Relaxed surfaces of Mg4P6N12Te (I-43m)

Miller indices refer to the conventional cell with roughly a = 8.4 Å. A slab's termination, or an adsorbate's site, needn't be the most stable one. Unless it was free, the lattice is the bulk crystal's, which may come from another functional.

A (110) slab (16 Mg, 48 N, 24 P and 4 Te atoms), relaxed in r2SCAN:
92
Lattice="7.2842 0 0 -2.4281 13.7351 0 0 0 26.215" pbc="T T F"
Te 0.019 10.516 6.717
N 3.14 12.682 6.939
Mg 2.82 10.606 7.038
Mg 5.643 8.553 7.068
N 3.641 8.635 7.217
P 3.502 12.717 8.417
P 3.682 7.913 8.59
N 2.861 6.363 8.745
N 5.266 7.358 8.783
N -2.105 13.12 8.83
N 2.73 0.564 8.938
N 1.063 4.427 8.894
N 3.427 11.157 8.955
P 1.193 0.627 9.091
P 1.385 5.94 9.058
Mg -0.85 11.43 9.182
Mg 3.932 4.752 9.53
N 2.798 13.706 9.599
N 0.508 1.955 9.66
N 0.409 6.99 9.677
N 3.174 8.711 9.921
P 1.172 3.375 10.128
P -1.216 6.912 10.091
P 1.277 13.679 10.07
P 3.647 10.262 10.214
N 2.766 3.371 10.522
N 5.583 5.392 10.501
N 0.668 12.219 10.507
N 5.255 10.333 10.573
Mg 6.193 1.205 10.854
Mg 1.558 8.241 11.001
N 5.196 2.966 11.343
N 3.619 0.903 11.442
N 0.361 3.875 11.449
N -1.32 7.813 11.43
N 0.376 9.792 11.437
N 2.796 10.732 11.539
P 3.655 2.507 11.614
P 6.081 4.298 11.621
P -1.193 9.45 11.626
P 1.23 11.174 11.632
Mg 2.777 0.008 13.107
Te 0.033 0.089 13.107
N 3.092 2.874 13.107
Mg 1.517 4.183 13.107
N 5.909 4.955 13.107
Te 2.451 6.72 13.107
Mg 5.192 6.924 13.107
N 5.493 9.753 13.107
Mg 4.01 11.196 13.107
N 1.015 11.842 13.107
P 3.655 2.507 14.601
P 6.081 4.298 14.594
P -1.193 9.45 14.589
P 1.23 11.174 14.583
N 2.796 10.732 14.676
N 3.619 0.903 14.773
N 0.361 3.875 14.766
N -1.32 7.813 14.785
N 0.376 9.792 14.778
N 5.196 2.966 14.872
Mg 1.558 8.241 15.214
Mg 6.193 1.205 15.361
N 5.255 10.333 15.642
N 2.766 3.371 15.693
N 5.583 5.392 15.714
N 0.668 12.219 15.708
P 3.647 10.262 16.001
P 1.172 3.375 16.087
P -1.216 6.912 16.124
P 1.277 13.679 16.145
N 3.174 8.711 16.294
N 0.409 6.99 16.538
N 0.508 1.955 16.555
N 2.798 13.706 16.616
Mg 3.932 4.752 16.685
Mg -0.85 11.43 17.033
P 1.193 0.627 17.124
P 1.385 5.94 17.157
N 2.73 0.564 17.277
N 1.063 4.427 17.321
N 3.427 11.157 17.26
N 5.266 7.358 17.432
N -2.105 13.12 17.385
N 2.861 6.363 17.47
P 3.682 7.913 17.625
P 3.502 12.717 17.798
N 3.641 8.635 18.998
Mg 5.643 8.553 19.147
Mg 2.82 10.606 19.177
N 3.14 12.682 19.276
Te 0.019 10.516 19.498
